Relaxed structures from a DFT study of these cases:
- a 2-atom Rh cluster on bare rutile TiO2(110)
- a single Rh adatom on bare rutile TiO2(110)
- a 3-atom Rh cluster on bare rutile TiO2(110)
- a 4-atom Rh cluster on bare rutile TiO2(110)
- a 5-atom Rh cluster on bare rutile TiO2(110)
- a 6-atom Rh cluster on bare rutile TiO2(110)

They can include metastable forms and reference structures, such as a clean host or a free molecule. Learned potentials proposed many of the starting structures, and made any amorphous part.

A slab (H12O78Rh3Ti36, net moment 3 μB), relaxed in PBEsol with the first 54 atoms held:
129
Lattice="10.9719 0 0 3.3121 10.4601 0 0 0 28.6" pbc="T T F"
H 0.693 0.504 2
H 3.074 2.247 2
H 5.455 3.991 2
H 7.836 5.734 2
H 10.216 7.477 2
H 12.597 9.221 2
H 6.2 1.511 2.433
O 2.484 1.582 2.391
O 4.865 3.325 2.391
H 8.581 3.255 2.433
H 10.962 4.998 2.433
O 7.245 5.068 2.391
H 2.371 6.741 2.433
O 9.626 6.812 2.391
H 4.751 8.485 2.433
O 12.007 8.555 2.391
H 7.132 10.228 2.433
O 3.415 10.298 2.391
O 6.676 0.872 3.001
O 9.057 2.615 3.001
O 11.438 4.358 3.001
O 2.846 6.102 3.001
O 5.227 7.845 3.001
O 7.608 9.588 3.001
Ti 0 0 4.27
Ti 5.486 0 4.27
O 9.032 0.152 4.27
O 4.321 1.591 4.27
Ti 2.381 1.743 4.27
Ti 7.867 1.743 4.27
O 11.413 1.895 4.27
O 6.701 3.335 4.27
Ti 4.761 3.487 4.27
Ti 10.247 3.487 4.27
O 2.821 3.639 4.27
O 9.082 5.078 4.27
Ti 1.656 5.23 4.27
Ti 7.142 5.23 4.27
O 5.202 5.382 4.27
O 11.463 6.822 4.27
Ti 4.037 6.973 4.27
Ti 9.523 6.973 4.27
O 7.583 7.125 4.27
O 2.871 8.565 4.27
Ti 6.417 8.717 4.27
Ti 11.903 8.717 4.27
O 9.964 8.869 4.27
O 5.252 10.308 4.27
O 6.676 0.872 5.538
O 9.057 2.615 5.538
O 11.438 4.358 5.538
O 2.846 6.102 5.538
O 5.227 7.845 5.538
O 7.608 9.588 5.538
O 2.388 1.722 6.305
O 4.78 3.473 6.305
O 7.161 5.217 6.301
O 9.557 6.97 6.294
O 11.956 8.722 6.315
O 3.314 10.429 6.322
Ti 3.594 2.544 7.441
Ti 8.416 6.071 7.428
Ti 1.181 0.778 7.476
O 4.73 1.022 7.537
O 7.119 2.776 7.532
O 2.424 4.172 7.529
Ti 6.005 4.305 7.46
O 9.513 4.522 7.533
O 4.817 5.92 7.522
O 7.204 7.675 7.525
Ti 10.825 7.841 7.476
O 8.633 0.711 7.582
Ti 6.707 0.832 7.646
O 11.018 2.449 7.551
Ti 9.103 2.577 7.625
Ti 2.891 6.044 7.647
O 11.895 6.246 7.562
Ti 5.282 7.797 7.625
O 3.306 7.986 7.598
O 9.567 9.423 7.551
Ti 13.144 9.526 7.638
O 5.682 9.733 7.562
Ti 11.478 4.324 7.686
Ti 7.644 9.548 7.685
O 4.776 3.478 8.849
O 7.156 5.221 8.846
O 9.515 6.952 8.825
O 11.885 8.684 8.833
O 0.055 0.02 8.857
O 2.416 1.752 8.852
O 6.614 0.914 9.509
O 9.054 2.691 9.497
O 11.468 4.338 9.549
O 2.904 5.983 9.512
O 5.333 7.772 9.5
O 7.634 9.574 9.55
O 9.046 0.183 10.59
Ti 2.408 1.738 10.63
Ti 4.771 3.469 10.632
Ti 7.171 5.226 10.628
Ti 9.525 6.95 10.605
O 2.932 8.532 10.586
Ti 0.042 0.004 10.791
Ti 7.874 1.822 10.828
Ti 4.139 6.923 10.831
Ti 11.873 8.668 10.802
O 11.406 6.802 10.907
O 9.955 8.785 10.915
O 4.339 1.629 11.011
O 11.495 1.87 10.96
O 6.684 3.364 10.995
Ti 10.286 3.491 11.008
O 2.889 3.608 11.019
O 9.054 5.086 10.988
Ti 1.687 5.226 11.009
O 5.252 5.321 11.005
O 7.609 7.06 10.996
Ti 6.458 8.719 11.009
O 5.281 10.358 10.952
Ti 8.829 10.456 11.007
O 9.112 2.5 12.034
O 5.159 7.9 12.036
O 6.869 0.735 12.058
O 11.465 4.36 12.082
O 2.797 6.293 12.061
O 7.642 9.582 12.082
Rh 2.706 8.444 12.624
Rh 12.204 10.458 12.627
Rh 12.671 9.252 14.618

A slab (H12O78Rh3Ti36, net moment 3 μB), relaxed in rev-vdW-DF2 with the first 54 atoms held:
129
Lattice="10.9719 0 0 3.3121 10.4601 0 0 0 28.6" pbc="T T F"
H 0.693 0.504 2
H 3.074 2.247 2
H 5.455 3.991 2
H 7.836 5.734 2
H 10.216 7.477 2
H 12.597 9.221 2
H 6.2 1.511 2.433
O 2.484 1.582 2.391
O 4.865 3.325 2.391
H 8.581 3.255 2.433
H 10.962 4.998 2.433
O 7.245 5.068 2.391
H 2.371 6.741 2.433
O 9.626 6.812 2.391
H 4.751 8.485 2.433
O 12.007 8.555 2.391
H 7.132 10.228 2.433
O 3.415 10.298 2.391
O 6.676 0.872 3.001
O 9.057 2.615 3.001
O 11.438 4.358 3.001
O 2.846 6.102 3.001
O 5.227 7.845 3.001
O 7.608 9.588 3.001
Ti 0 0 4.27
Ti 5.486 0 4.27
O 9.032 0.152 4.27
O 4.321 1.591 4.27
Ti 2.381 1.743 4.27
Ti 7.867 1.743 4.27
O 11.413 1.895 4.27
O 6.701 3.335 4.27
Ti 4.761 3.487 4.27
Ti 10.247 3.487 4.27
O 2.821 3.639 4.27
O 9.082 5.078 4.27
Ti 1.656 5.23 4.27
Ti 7.142 5.23 4.27
O 5.202 5.382 4.27
O 11.463 6.822 4.27
Ti 4.037 6.973 4.27
Ti 9.523 6.973 4.27
O 7.583 7.125 4.27
O 2.871 8.565 4.27
Ti 6.417 8.717 4.27
Ti 11.903 8.717 4.27
O 9.964 8.869 4.27
O 5.252 10.308 4.27
O 6.676 0.872 5.538
O 9.057 2.615 5.538
O 11.438 4.358 5.538
O 2.846 6.102 5.538
O 5.227 7.845 5.538
O 7.608 9.588 5.538
O 2.385 1.72 6.32
O 4.779 3.473 6.319
O 7.161 5.218 6.315
O 9.559 6.973 6.312
O 11.949 8.725 6.334
O 3.311 10.434 6.337
Ti 8.387 6.111 7.448
Ti 1.151 0.817 7.5
Ti 3.564 2.583 7.461
Ti 5.976 4.345 7.48
O 4.816 5.919 7.543
O 7.204 7.674 7.548
Ti 10.796 7.882 7.508
O 8.634 0.71 7.603
O 4.729 1.025 7.564
O 11.016 2.448 7.575
O 7.117 2.778 7.557
O 2.424 4.173 7.551
O 9.51 4.525 7.56
O 11.891 6.249 7.589
O 3.303 7.99 7.616
O 9.567 9.423 7.576
O 5.679 9.736 7.588
Ti 6.684 0.863 7.674
Ti 9.078 2.608 7.657
Ti 11.454 4.351 7.721
Ti 2.866 6.076 7.674
Ti 5.258 7.829 7.656
Ti 7.624 9.578 7.72
Ti 13.112 9.566 7.658
O 0.049 0.018 8.897
O 2.413 1.751 8.887
O 4.774 3.479 8.884
O 7.155 5.223 8.881
O 9.516 6.953 8.865
O 11.89 8.689 8.88
O 6.616 0.918 9.549
O 9.05 2.69 9.539
O 2.9 5.993 9.548
O 5.324 7.777 9.538
O 11.463 4.343 9.59
O 7.628 9.58 9.591
O 9.044 0.182 10.67
Ti 2.406 1.738 10.673
Ti 4.768 3.47 10.674
Ti 7.169 5.227 10.67
Ti 9.525 6.952 10.651
O 2.926 8.536 10.665
Ti 0.038 0.004 10.837
Ti 7.867 1.821 10.885
Ti 4.135 6.919 10.884
Ti 11.877 8.673 10.865
O 11.489 1.875 11.01
O 6.682 3.366 11.043
O 9.055 5.087 11.035
O 11.41 6.804 10.964
O 7.607 7.065 11.042
O 9.954 8.792 10.971
O 5.28 10.355 11.003
O 4.335 1.627 11.057
Ti 10.283 3.491 11.068
O 2.883 3.609 11.063
Ti 1.687 5.224 11.066
O 5.249 5.322 11.051
Ti 6.457 8.718 11.068
Ti 8.825 10.459 11.065
O 6.845 0.759 12.123
O 9.1 2.512 12.103
O 2.812 6.267 12.123
O 5.163 7.889 12.102
O 11.463 4.361 12.153
O 7.638 9.583 12.153
Rh 8.905 0.006 12.742
Rh 2.717 8.456 12.739
Rh 12.703 9.275 14.761

A slab (H12O78Rh4Ti36, net moment 4 μB), relaxed in r2SCAN+rVV10 with the first 54 atoms held:
130
Lattice="10.9719 0 0 3.3121 10.4601 0 0 0 28.6" pbc="T T F"
H 0.693 0.504 2
H 3.074 2.247 2
H 5.455 3.991 2
H 7.836 5.734 2
H 10.216 7.477 2
H 12.597 9.221 2
H 6.2 1.511 2.433
O 2.484 1.582 2.391
O 4.865 3.325 2.391
H 8.581 3.255 2.433
H 10.962 4.998 2.433
O 7.245 5.068 2.391
H 2.371 6.741 2.433
O 9.626 6.812 2.391
H 4.751 8.485 2.433
O 12.007 8.555 2.391
H 7.132 10.228 2.433
O 3.415 10.298 2.391
O 6.676 0.872 3.001
O 9.057 2.615 3.001
O 11.438 4.358 3.001
O 2.846 6.102 3.001
O 5.227 7.845 3.001
O 7.608 9.588 3.001
Ti 0 0 4.27
Ti 5.486 0 4.27
O 9.032 0.152 4.27
O 4.321 1.591 4.27
Ti 2.381 1.743 4.27
Ti 7.867 1.743 4.27
O 11.413 1.895 4.27
O 6.701 3.335 4.27
Ti 4.761 3.487 4.27
Ti 10.247 3.487 4.27
O 2.821 3.639 4.27
O 9.082 5.078 4.27
Ti 1.656 5.23 4.27
Ti 7.142 5.23 4.27
O 5.202 5.382 4.27
O 11.463 6.822 4.27
Ti 4.037 6.973 4.27
Ti 9.523 6.973 4.27
O 7.583 7.125 4.27
O 2.871 8.565 4.27
Ti 6.417 8.717 4.27
Ti 11.903 8.717 4.27
O 9.964 8.869 4.27
O 5.252 10.308 4.27
O 6.676 0.872 5.538
O 9.057 2.615 5.538
O 11.438 4.358 5.538
O 2.846 6.102 5.538
O 5.227 7.845 5.538
O 7.608 9.588 5.538
O 2.436 1.75 6.301
O 4.755 3.448 6.302
O 7.168 5.217 6.284
O 9.546 6.964 6.3
O 11.921 8.703 6.3
O 3.332 10.443 6.284
Ti 1.288 0.901 7.448
Ti 5.913 4.285 7.449
Ti 8.347 6.037 7.44
Ti 13.168 9.567 7.44
O 8.649 0.703 7.526
O 11.012 2.451 7.529
O 4.804 5.94 7.53
O 11.882 6.26 7.545
O 7.183 7.665 7.526
Ti 10.743 7.821 7.462
O 9.576 9.41 7.528
Ti 6.713 0.843 7.64
O 4.755 1.009 7.591
Ti 9.079 2.577 7.633
O 7.142 2.76 7.554
O 2.423 4.194 7.58
Ti 11.463 4.335 7.644
O 9.501 4.513 7.55
Ti 2.872 6.076 7.646
Ti 5.266 7.819 7.633
O 3.294 8.003 7.55
Ti 7.632 9.552 7.638
O 5.678 9.723 7.553
Ti 3.613 2.575 7.682
O 2.333 1.693 8.804
O 4.838 3.527 8.805
O 7.172 5.254 8.819
O 14.265 10.448 8.819
O 9.536 6.979 8.851
O 11.907 8.715 8.851
O 6.774 0.801 9.522
O 9.094 2.597 9.546
O 11.415 4.388 9.527
O 2.837 6.141 9.527
O 5.244 7.813 9.546
O 7.656 9.482 9.522
O 4.345 1.571 10.456
O 2.845 3.618 10.642
Ti 7.165 5.222 10.6
Ti 9.528 6.995 10.638
Ti 11.892 8.726 10.638
Ti 3.324 10.444 10.6
Ti 5.446 0.058 10.844
Ti 2.388 1.76 10.823
Ti 4.755 3.492 10.824
O 11.395 1.817 10.941
O 6.782 3.405 10.888
Ti 12.625 5.238 10.877
O 5.293 5.383 10.941
O 5.171 10.26 10.888
O 9.038 0.093 11.018
Ti 7.907 1.736 10.974
Ti 10.213 3.47 10.964
O 9.107 5.125 10.986
O 11.457 6.841 10.999
Ti 4.067 7.004 10.964
O 7.648 7.11 11.018
O 2.829 8.563 10.986
Ti 6.416 8.68 10.973
O 9.992 8.841 11.004
O 6.54 1.039 12.075
O 9.072 2.611 12.083
O 11.569 4.226 12.091
O 2.942 5.943 12.092
O 5.235 7.836 12.083
O 7.498 9.775 12.074
Rh 3.228 1.069 12.969
Rh 5.157 2.483 12.97
Rh 1.849 2.983 13.338
Rh 3.749 4.375 13.338

A slab (H12O78Rh4Ti36, net moment 4 μB), relaxed in r2SCAN+rVV10 with the first 54 atoms held:
130
Lattice="10.9719 0 0 3.3121 10.4601 0 0 0 28.6" pbc="T T F"
H 0.693 0.504 2
H 3.074 2.247 2
H 5.455 3.991 2
H 7.836 5.734 2
H 10.216 7.477 2
H 12.597 9.221 2
H 6.2 1.511 2.433
O 2.484 1.582 2.391
O 4.865 3.325 2.391
H 8.581 3.255 2.433
H 10.962 4.998 2.433
O 7.245 5.068 2.391
H 2.371 6.741 2.433
O 9.626 6.812 2.391
H 4.751 8.485 2.433
O 12.007 8.555 2.391
H 7.132 10.228 2.433
O 3.415 10.298 2.391
O 6.676 0.872 3.001
O 9.057 2.615 3.001
O 11.438 4.358 3.001
O 2.846 6.102 3.001
O 5.227 7.845 3.001
O 7.608 9.588 3.001
Ti 0 0 4.27
Ti 5.486 0 4.27
O 9.032 0.152 4.27
O 4.321 1.591 4.27
Ti 2.381 1.743 4.27
Ti 7.867 1.743 4.27
O 11.413 1.895 4.27
O 6.701 3.335 4.27
Ti 4.761 3.487 4.27
Ti 10.247 3.487 4.27
O 2.821 3.639 4.27
O 9.082 5.078 4.27
Ti 1.656 5.23 4.27
Ti 7.142 5.23 4.27
O 5.202 5.382 4.27
O 11.463 6.822 4.27
Ti 4.037 6.973 4.27
Ti 9.523 6.973 4.27
O 7.583 7.125 4.27
O 2.871 8.565 4.27
Ti 6.417 8.717 4.27
Ti 11.903 8.717 4.27
O 9.964 8.869 4.27
O 5.252 10.308 4.27
O 6.676 0.872 5.538
O 9.057 2.615 5.538
O 11.438 4.358 5.538
O 2.846 6.102 5.538
O 5.227 7.845 5.538
O 7.608 9.588 5.538
O 2.398 1.73 6.3
O 4.78 3.471 6.284
O 7.196 5.238 6.301
O 9.515 6.936 6.301
O 11.929 8.706 6.284
O 3.335 10.451 6.3
Ti 3.628 2.616 7.438
Ti 13.092 9.546 7.438
O 8.632 0.691 7.527
Ti 1.224 0.843 7.464
O 4.743 1.029 7.549
O 11.024 2.437 7.524
O 7.129 2.752 7.549
O 2.439 4.19 7.526
Ti 6.046 4.39 7.452
O 4.8 5.941 7.531
O 11.9 6.246 7.55
Ti 10.671 7.776 7.453
O 3.291 8 7.55
O 9.563 9.429 7.532
O 5.671 9.747 7.54
Ti 6.693 0.861 7.639
Ti 9.083 2.579 7.636
Ti 11.475 4.329 7.635
O 9.517 4.495 7.592
Ti 2.862 6.09 7.64
O 7.183 7.683 7.583
Ti 5.25 7.82 7.636
Ti 7.635 9.566 7.636
Ti 8.373 6.062 7.677
O 2.384 1.743 8.85
O 4.747 3.472 8.818
O 7.094 5.179 8.803
O 9.599 7.014 8.803
O 11.936 8.737 8.818
O 0.014 0.007 8.85
O 6.69 0.849 9.545
O 9.103 2.511 9.521
O 11.535 4.29 9.521
O 2.875 6.09 9.545
O 5.203 7.88 9.529
O 7.593 9.63 9.529
O 9.105 5.06 10.454
Ti 10.977 0.026 10.638
Ti 2.366 1.756 10.638
Ti 4.772 3.471 10.6
O 7.604 7.109 10.638
Ti 11.928 8.712 10.6
Ti 10.206 3.557 10.835
Ti 7.144 5.253 10.826
Ti 9.512 6.988 10.825
O 6.618 3.291 10.897
O 5.18 5.307 10.935
O 11.541 6.897 10.897
Ti 6.416 8.733 10.857
O 10.054 8.877 10.934
Ti 5.516 0.033 10.97
O 9.096 0.138 11.016
O 4.277 1.593 10.988
Ti 7.869 1.712 10.975
O 11.442 1.868 11.005
O 2.828 3.583 11.016
Ti 1.698 5.229 10.975
Ti 4.009 6.964 10.971
O 2.895 8.616 10.988
O 5.246 10.33 10.997
O 6.686 0.863 12.084
O 8.949 2.804 12.072
O 11.302 4.528 12.072
O 2.864 6.099 12.084
O 5.358 7.716 12.091
O 7.704 9.432 12.091
Rh 7.989 4.562 12.956
Rh 9.918 5.975 12.956
Rh 6.607 6.479 13.333
Rh 8.506 7.871 13.333

A slab (H12O78Rh4Ti36, net moment 2 μB), relaxed in r2SCAN+rVV10 with the first 54 atoms held:
130
Lattice="10.9719 0 0 3.3121 10.4601 0 0 0 28.6" pbc="T T F"
H 0.693 0.504 2
H 3.074 2.247 2
H 5.455 3.991 2
H 7.836 5.734 2
H 10.216 7.477 2
H 12.597 9.221 2
H 6.2 1.511 2.433
O 2.484 1.582 2.391
O 4.865 3.325 2.391
H 8.581 3.255 2.433
H 10.962 4.998 2.433
O 7.245 5.068 2.391
H 2.371 6.741 2.433
O 9.626 6.812 2.391
H 4.751 8.485 2.433
O 12.007 8.555 2.391
H 7.132 10.228 2.433
O 3.415 10.298 2.391
O 6.676 0.872 3.001
O 9.057 2.615 3.001
O 11.438 4.358 3.001
O 2.846 6.102 3.001
O 5.227 7.845 3.001
O 7.608 9.588 3.001
Ti 0 0 4.27
Ti 5.486 0 4.27
O 9.032 0.152 4.27
O 4.321 1.591 4.27
Ti 2.381 1.743 4.27
Ti 7.867 1.743 4.27
O 11.413 1.895 4.27
O 6.701 3.335 4.27
Ti 4.761 3.487 4.27
Ti 10.247 3.487 4.27
O 2.821 3.639 4.27
O 9.082 5.078 4.27
Ti 1.656 5.23 4.27
Ti 7.142 5.23 4.27
O 5.202 5.382 4.27
O 11.463 6.822 4.27
Ti 4.037 6.973 4.27
Ti 9.523 6.973 4.27
O 7.583 7.125 4.27
O 2.871 8.565 4.27
Ti 6.417 8.717 4.27
Ti 11.903 8.717 4.27
O 9.964 8.869 4.27
O 5.252 10.308 4.27
O 6.676 0.872 5.538
O 9.057 2.615 5.538
O 11.438 4.358 5.538
O 2.846 6.102 5.538
O 5.227 7.845 5.538
O 7.608 9.588 5.538
O 2.399 1.726 6.289
O 4.786 3.472 6.3
O 7.164 5.214 6.299
O 9.55 6.963 6.288
O 11.953 8.723 6.307
O 3.308 10.427 6.308
Ti 3.57 2.567 7.433
Ti 8.396 6.101 7.433
Ti 1.145 0.802 7.467
O 4.733 1.022 7.546
O 11.017 2.454 7.533
O 7.12 2.774 7.548
O 2.425 4.175 7.521
Ti 5.983 4.333 7.46
O 9.51 4.521 7.546
O 4.817 5.919 7.519
O 7.202 7.672 7.521
Ti 10.811 7.879 7.466
O 9.562 9.422 7.533
O 8.632 0.71 7.581
Ti 6.7 0.848 7.644
Ti 9.084 2.595 7.643
Ti 11.459 4.343 7.639
Ti 2.874 6.065 7.638
O 11.89 6.241 7.559
Ti 5.265 7.817 7.638
O 3.305 7.985 7.589
Ti 7.628 9.572 7.64
O 5.687 9.732 7.559
Ti 13.134 9.551 7.667
O 0.06 0.035 8.822
O 2.413 1.759 8.828
O 4.775 3.488 8.848
O 7.15 5.228 8.848
O 9.512 6.958 8.828
O 11.866 8.681 8.822
O 6.633 0.895 9.518
O 9.059 2.671 9.518
O 11.471 4.325 9.541
O 2.908 5.996 9.512
O 5.32 7.762 9.512
O 7.64 9.555 9.541
O 2.903 8.534 10.489
O 9.041 0.155 10.648
Ti 2.406 1.735 10.607
Ti 4.77 3.484 10.631
Ti 7.154 5.231 10.631
Ti 9.536 6.956 10.607
Ti 4.048 6.973 10.841
Ti 11.959 8.652 10.835
Ti 3.37 10.396 10.837
Ti 7.85 1.783 10.88
O 11.499 1.858 10.942
Ti 1.63 5.143 10.946
O 11.398 6.77 10.913
Ti 6.523 8.727 10.947
O 9.985 8.784 10.939
O 5.334 10.364 10.913
O 4.346 1.635 10.984
O 6.684 3.371 10.991
Ti 10.258 3.437 11.004
O 2.885 3.612 11.014
O 9.046 5.077 10.983
O 5.231 5.356 11.006
O 7.601 7.066 11.014
Ti 8.859 10.446 11.005
O 6.837 0.764 12.064
O 9.121 2.445 12.063
O 11.447 4.334 12.078
O 2.752 6.25 12.056
O 5.125 7.99 12.057
O 7.642 9.582 12.079
Rh 12.571 10.305 12.672
Rh 12.877 7.798 13.148
Rh 3.893 9.256 13.149
Rh 13.164 9.487 14.892

A slab (H12O78Rh4Ti36, net moment 4 μB), relaxed in PBEsol with the first 54 atoms held:
130
Lattice="10.9719 0 0 3.3121 10.4601 0 0 0 28.6" pbc="T T F"
H 0.693 0.504 2
H 3.074 2.247 2
H 5.455 3.991 2
H 7.836 5.734 2
H 10.216 7.477 2
H 12.597 9.221 2
H 6.2 1.511 2.433
O 2.484 1.582 2.391
O 4.865 3.325 2.391
H 8.581 3.255 2.433
H 10.962 4.998 2.433
O 7.245 5.068 2.391
H 2.371 6.741 2.433
O 9.626 6.812 2.391
H 4.751 8.485 2.433
O 12.007 8.555 2.391
H 7.132 10.228 2.433
O 3.415 10.298 2.391
O 6.676 0.872 3.001
O 9.057 2.615 3.001
O 11.438 4.358 3.001
O 2.846 6.102 3.001
O 5.227 7.845 3.001
O 7.608 9.588 3.001
Ti 0 0 4.27
Ti 5.486 0 4.27
O 9.032 0.152 4.27
O 4.321 1.591 4.27
Ti 2.381 1.743 4.27
Ti 7.867 1.743 4.27
O 11.413 1.895 4.27
O 6.701 3.335 4.27
Ti 4.761 3.487 4.27
Ti 10.247 3.487 4.27
O 2.821 3.639 4.27
O 9.082 5.078 4.27
Ti 1.656 5.23 4.27
Ti 7.142 5.23 4.27
O 5.202 5.382 4.27
O 11.463 6.822 4.27
Ti 4.037 6.973 4.27
Ti 9.523 6.973 4.27
O 7.583 7.125 4.27
O 2.871 8.565 4.27
Ti 6.417 8.717 4.27
Ti 11.903 8.717 4.27
O 9.964 8.869 4.27
O 5.252 10.308 4.27
O 6.676 0.872 5.538
O 9.057 2.615 5.538
O 11.438 4.358 5.538
O 2.846 6.102 5.538
O 5.227 7.845 5.538
O 7.608 9.588 5.538
O 2.398 1.731 6.304
O 4.777 3.47 6.285
O 7.205 5.243 6.305
O 9.51 6.931 6.306
O 11.932 8.71 6.286
O 3.335 10.453 6.304
Ti 3.632 2.613 7.444
Ti 6.05 4.392 7.44
Ti 10.672 7.774 7.439
Ti 13.096 9.543 7.445
O 8.631 0.691 7.534
Ti 1.229 0.838 7.464
O 4.744 1.027 7.546
O 11.023 2.44 7.527
O 7.132 2.752 7.545
O 2.44 4.191 7.533
O 4.797 5.939 7.531
O 11.9 6.243 7.545
O 3.293 7.999 7.546
O 9.566 9.432 7.532
O 5.673 9.746 7.536
Ti 6.695 0.863 7.638
Ti 9.086 2.575 7.641
Ti 11.478 4.325 7.64
O 9.517 4.496 7.599
Ti 2.86 6.09 7.639
O 7.184 7.683 7.586
Ti 5.253 7.818 7.638
Ti 7.639 9.563 7.638
Ti 8.377 6.057 7.699
O 4.753 3.46 8.819
O 7.082 5.176 8.802
O 9.609 7.024 8.803
O 11.946 8.727 8.82
O 0.017 0.007 8.853
O 2.383 1.74 8.853
O 6.684 0.86 9.546
O 9.102 2.514 9.527
O 11.532 4.294 9.526
O 2.865 6.1 9.544
O 5.2 7.888 9.526
O 7.587 9.636 9.527
O 9.097 5.069 10.438
Ti 10.973 0.037 10.641
Ti 2.358 1.763 10.641
Ti 4.779 3.459 10.601
O 7.604 7.112 10.586
Ti 11.937 8.701 10.601
Ti 10.184 3.586 10.838
Ti 7.121 5.277 10.821
Ti 9.497 7.017 10.816
O 6.621 3.3 10.922
O 5.164 5.299 10.912
O 11.533 6.898 10.922
Ti 6.407 8.746 10.854
O 10.065 8.889 10.914
Ti 5.517 0.044 10.962
O 9.097 0.136 11.02
O 4.272 1.587 11.004
Ti 7.872 1.709 10.976
O 11.444 1.866 11.012
O 2.83 3.581 11.018
Ti 1.7 5.223 10.974
Ti 3.999 6.967 10.962
O 2.903 8.619 11.004
O 5.247 10.327 11.013
O 6.687 0.861 12.08
O 8.948 2.797 12.079
O 11.308 4.528 12.078
O 2.866 6.096 12.078
O 5.38 7.682 12.084
O 7.728 9.402 12.084
Rh 8.015 4.539 12.952
Rh 9.931 5.943 12.955
Rh 6.631 6.438 13.236
Rh 8.535 7.833 13.238

A slab (H12O78Rh4Ti36, net moment 4 μB), relaxed in rev-vdW-DF2 with the first 54 atoms held:
130
Lattice="10.9719 0 0 3.3121 10.4601 0 0 0 28.6" pbc="T T F"
H 0.693 0.504 2
H 3.074 2.247 2
H 5.455 3.991 2
H 7.836 5.734 2
H 10.216 7.477 2
H 12.597 9.221 2
H 6.2 1.511 2.433
O 2.484 1.582 2.391
O 4.865 3.325 2.391
H 8.581 3.255 2.433
H 10.962 4.998 2.433
O 7.245 5.068 2.391
H 2.371 6.741 2.433
O 9.626 6.812 2.391
H 4.751 8.485 2.433
O 12.007 8.555 2.391
H 7.132 10.228 2.433
O 3.415 10.298 2.391
O 6.676 0.872 3.001
O 9.057 2.615 3.001
O 11.438 4.358 3.001
O 2.846 6.102 3.001
O 5.227 7.845 3.001
O 7.608 9.588 3.001
Ti 0 0 4.27
Ti 5.486 0 4.27
O 9.032 0.152 4.27
O 4.321 1.591 4.27
Ti 2.381 1.743 4.27
Ti 7.867 1.743 4.27
O 11.413 1.895 4.27
O 6.701 3.335 4.27
Ti 4.761 3.487 4.27
Ti 10.247 3.487 4.27
O 2.821 3.639 4.27
O 9.082 5.078 4.27
Ti 1.656 5.23 4.27
Ti 7.142 5.23 4.27
O 5.202 5.382 4.27
O 11.463 6.822 4.27
Ti 4.037 6.973 4.27
Ti 9.523 6.973 4.27
O 7.583 7.125 4.27
O 2.871 8.565 4.27
Ti 6.417 8.717 4.27
Ti 11.903 8.717 4.27
O 9.964 8.869 4.27
O 5.252 10.308 4.27
O 6.676 0.872 5.538
O 9.057 2.615 5.538
O 11.438 4.358 5.538
O 2.846 6.102 5.538
O 5.227 7.845 5.538
O 7.608 9.588 5.538
O 2.398 1.73 6.317
O 4.782 3.472 6.3
O 7.199 5.241 6.321
O 9.513 6.936 6.322
O 11.928 8.704 6.301
O 3.336 10.451 6.318
Ti 1.215 0.857 7.486
O 11.023 2.438 7.548
Ti 3.624 2.629 7.459
Ti 6.047 4.399 7.474
Ti 10.663 7.779 7.475
Ti 13.083 9.556 7.459
O 8.633 0.691 7.552
O 4.744 1.028 7.572
O 7.129 2.753 7.573
O 2.439 4.189 7.552
O 9.516 4.497 7.62
O 4.799 5.939 7.556
O 11.9 6.245 7.574
O 7.184 7.681 7.604
O 3.292 7.999 7.572
O 9.566 9.43 7.556
O 5.672 9.746 7.561
Ti 6.689 0.862 7.67
Ti 9.077 2.59 7.669
Ti 11.466 4.34 7.669
Ti 2.862 6.094 7.67
Ti 8.361 6.08 7.716
Ti 5.242 7.83 7.663
Ti 7.628 9.577 7.662
O 7.093 5.18 8.847
O 9.6 7.016 8.847
O 0.017 0.006 8.889
O 2.384 1.739 8.889
O 4.749 3.463 8.854
O 11.944 8.732 8.854
O 6.689 0.854 9.584
O 9.105 2.515 9.563
O 11.53 4.29 9.563
O 2.872 6.092 9.584
O 5.203 7.883 9.564
O 7.59 9.631 9.564
O 9.103 5.063 10.533
Ti 4.779 3.464 10.641
Ti 11.933 8.703 10.641
Ti 10.978 0.024 10.683
Ti 2.369 1.755 10.683
O 7.605 7.108 10.672
Ti 10.214 3.547 10.898
Ti 7.142 5.258 10.887
Ti 9.51 6.992 10.888
Ti 6.414 8.736 10.901
Ti 5.519 0.034 11.019
O 4.278 1.586 11.047
Ti 7.874 1.708 11.029
O 6.629 3.295 10.953
Ti 1.702 5.223 11.028
O 5.174 5.302 10.971
O 11.535 6.888 10.954
Ti 4.009 6.962 11.02
O 2.902 8.613 11.047
O 10.061 8.881 10.971
O 9.096 0.134 11.068
O 11.442 1.869 11.063
O 2.832 3.581 11.068
O 5.249 10.326 11.061
O 6.688 0.862 12.146
O 8.959 2.788 12.141
O 11.315 4.513 12.141
O 2.865 6.097 12.147
O 5.372 7.698 12.148
O 7.717 9.415 12.148
Rh 8.005 4.535 13.075
Rh 9.939 5.952 13.075
Rh 6.615 6.445 13.358
Rh 8.537 7.853 13.358
